Relaxed structures from a DFT study of gaseous Lu(OH)3; name: trihydroxolutetium

They can include metastable forms and fragments. An ion may have rearranged or come apart. Learned potentials proposed many of the starting structures.

The neutral form of Lu(OH)3 (3 H, 1 Lu and 3 O atoms, singlet), relaxed in ωB97X-D3(BJ):
7
pbc="F F F"
Lu 0.001 0 0.001
O -1.143 -1.08 -1.223
H -1.689 -1.59 -1.811
O -0.746 1.621 0.889
H -1.104 2.392 1.316
O 1.89 -0.541 0.335
H 2.791 -0.801 0.494

The cation of Lu(OH)3 (3 H, 1 Lu and 3 O atoms, charge +1, doublet), relaxed in ωB97X-D3(BJ):
7
pbc="F F F"
Lu 0.187 -0.61 0.871
O -1.316 -0.714 -0.524
H -1.717 -0.434 -1.356
O -0.847 1.15 0.688
H -1.171 1.917 0.202
O 2.003 -0.684 0.27
H 2.86 -0.625 -0.15

The anion of Lu(OH)3 (3 H, 1 Lu and 3 O atoms, charge -1, doublet), relaxed in ωB97X-D3(BJ):
7
pbc="F F F"
Lu -0.013 0.009 0.684
O -1.654 -1.016 0.031
H -1.972 -1.851 -0.3
O -0.049 1.939 0.013
H -0.618 2.628 -0.318
O 1.708 -0.927 0.101
H 2.597 -0.781 -0.21
